Relaxed structures: Fm-3m MgO(100) on P3121 BaZnO2(10-12)

8 cells of MgO(100) on 1 of BaZnO2(10-12), with [011] along [1-210]; the film is strained by +2.8% and −0.9% in the plane and −0.3% along its normal. The learned potential PET-MAD placed the film on the substrate, for up to three pairs of terminations. DFT then relaxed up to 6 Å on each side of the interface, with the rest of the substrate held and the rest of the film rigid, and the same atoms of each slab alone.

The slab of P3121 BaZnO2(10-12) alone (21 Ba, 42 O and 21 Zn atoms), relaxed in r2SCAN+rVV10:
84
Lattice="5.8628 0 0 0 12.1664 0 0 0 33.6" pbc="T T F"
Ba 0.841 9.36 7.016
O 4.495 9.628 7.325
Zn 2.082 1.025 7.472
O 2.673 2.671 7.48
O 1.836 11.497 7.887
Zn 3.455 10.379 8.619
Ba 1.12 4.139 8.784
O 2.005 9.116 9.482
Ba 3.978 1.708 9.714
Zn 1.372 7.42 9.79
O 1.428 1.805 10.06
O 2.422 5.857 10.155
O 5.505 6.942 10.25
O 4.085 11.273 10.242
Ba 1.027 11.363 10.554
O 5.089 3.819 10.691
Zn 4.221 5.54 10.75
Ba 3.927 8.62 11.435
Zn 0.518 2.507 11.557
Zn 4.134 11.686 12.216
O 5.029 1.22 12.313
Ba 0.989 5.883 12.513
O 4.22 5.946 12.778
O 5.354 10.25 12.938
O 2.423 11.212 12.906
O 1.328 3.33 13.057
Ba 3.945 3.379 13.423
O 2.112 8.063 13.504
Zn 1.215 9.754 13.615
Ba 0.904 0.684 14.32
Zn 3.432 6.767 14.32
Zn 1.215 3.78 15.025
O 2.112 5.471 15.136
Ba 3.945 10.154 15.217
O 1.328 10.203 15.583
O 2.423 2.321 15.734
O 5.354 3.284 15.703
O 4.259 7.568 15.853
Ba 1.014 7.617 16.219
O 5.044 0.134 16.3
Zn 4.147 1.825 16.412
Ba 3.836 4.921 17.117
Zn 0.501 11.005 17.117
Zn 4.147 8.017 17.822
O 5.044 9.708 17.933
Ba 1.014 2.226 18.014
O 4.259 2.275 18.38
O 5.354 6.559 18.531
O 2.423 7.522 18.499
O 1.328 11.806 18.65
Ba 3.945 11.855 19.016
O 2.112 4.372 19.097
Zn 1.215 6.063 19.208
Zn 3.432 3.076 19.913
Ba 0.904 9.159 19.913
Zn 1.215 0.089 20.618
O 2.112 1.78 20.729
Ba 3.945 6.463 20.811
O 1.328 6.512 21.176
O 2.435 10.772 21.19
O 5.328 11.691 21.242
O 4.293 3.779 21.532
Ba 1.068 3.921 21.873
O 5.019 8.66 22.02
Zn 4.049 10.325 22.036
Ba 3.888 1.249 22.626
Zn 0.549 7.289 22.743
Ba 0.868 10.539 23.324
O 5.083 6.055 23.531
Zn 4.328 4.28 23.658
O 1.407 0.793 23.843
O 3.95 10.98 24.038
O 2.492 4.182 24.09
O 1.434 8.049 24.268
O 5.671 3.164 24.645
Ba 3.922 8.244 24.585
Zn 1.829 2.511 24.717
Zn 2.605 11.92 25.215
Ba 0.775 5.637 25.54
O 3.022 1.47 25.949
Ba 5.461 0.952 26.016
O 1.212 10.799 26.006
Zn 0.69 9.088 26.248
O 5.493 7.694 26.569
